Relaxed point defects in MgPt5 (Cmmm)

Each is one defect in a periodic cell, named by the atoms that it adds and removes. Nearby atoms may have rearranged, and its site needn't be the most stable one. Unless it was free, the lattice is the bulk crystal's, which may come from another functional.

One interstitial Pt atom (Mg12Pt61), relaxed in r2SCAN with the lattice free:
73
Lattice="-5.9408 6.0597 -7.7841 -5.9408 -6.0597 -7.784 -23.763 0 -15.5681" pbc="T T T"
Mg -31.564 0.007 -26.935
Pt -29.633 0.007 -25.256
Pt -25.751 -1.918 -23.361
Pt -25.751 1.932 -23.361
Mg -27.741 0.007 -23.304
Pt -25.639 -3.74 -21.403
Pt -27.741 -1.993 -21.403
Pt -23.721 -1.93 -21.403
Pt -25.747 0.007 -21.403
Pt -21.8 0.007 -21.403
Pt -23.721 1.943 -21.403
Pt -27.741 2.007 -21.403
Pt -25.639 3.754 -21.403
Pt -23.741 -4.089 -19.456
Pt -23.741 4.102 -19.456
Pt -25.751 -1.918 -19.444
Pt -21.8 -1.94 -19.442
Mg -23.781 0.007 -19.411
Mg -19.82 0.007 -19.411
Pt -25.751 1.932 -19.444
Pt -21.8 1.953 -19.442
Pt -21.8 -4.008 -17.495
Pt -23.777 -2.067 -17.509
Pt -19.824 -2.067 -17.509
Pt -21.8 0.007 -17.514
Pt -17.752 0.007 -17.549
Pt -23.777 2.081 -17.509
Pt -19.824 2.081 -17.509
Pt -21.8 4.022 -17.495
Mg -23.918 0.007 -15.871
Mg -19.683 0.007 -15.871
Pt -17.8 -1.957 -15.566
Pt -13.919 -1.957 -15.566
Pt -17.8 1.971 -15.566
Pt -13.919 1.971 -15.566
Pt -21.8 -1.925 -15.531
Mg -15.86 0.007 -15.547
Pt -21.8 1.939 -15.531
Pt -13.939 -4.116 -13.619
Pt -12.021 -2.306 -13.619
Pt -15.86 -2.057 -13.619
Pt -20.618 0.007 -13.619
Pt -17.853 0.007 -13.619
Pt -13.866 0.007 -13.619
Pt -11.101 0.007 -13.619
Pt -15.86 2.071 -13.619
Pt -12.021 2.319 -13.619
Pt -13.939 4.13 -13.619
Pt -11.909 -4.128 -11.66
Pt -13.919 -1.957 -11.672
Pt -9.919 -1.925 -11.707
Mg -15.86 0.007 -11.69
Pt -9.919 1.939 -11.707
Pt -13.919 1.971 -11.672
Pt -11.909 4.142 -11.66
Mg -12.036 0.007 -11.367
Pt -9.919 -4.008 -9.743
Pt -11.895 -2.067 -9.729
Pt -7.943 -2.067 -9.729
Pt -13.968 0.007 -9.688
Pt -9.919 0.007 -9.724
Pt -11.895 2.081 -9.729
Pt -7.943 2.081 -9.729
Pt -9.919 4.022 -9.743
Pt -9.919 -1.94 -7.796
Pt -5.969 -1.918 -7.793
Mg -11.899 0.007 -7.827
Mg -7.938 0.007 -7.827
Pt -5.969 1.932 -7.793
Pt -9.919 1.953 -7.796
Pt -5.972 0.007 -5.835
Mg -3.978 0.007 -3.933
Pt -2.086 0.007 -1.981
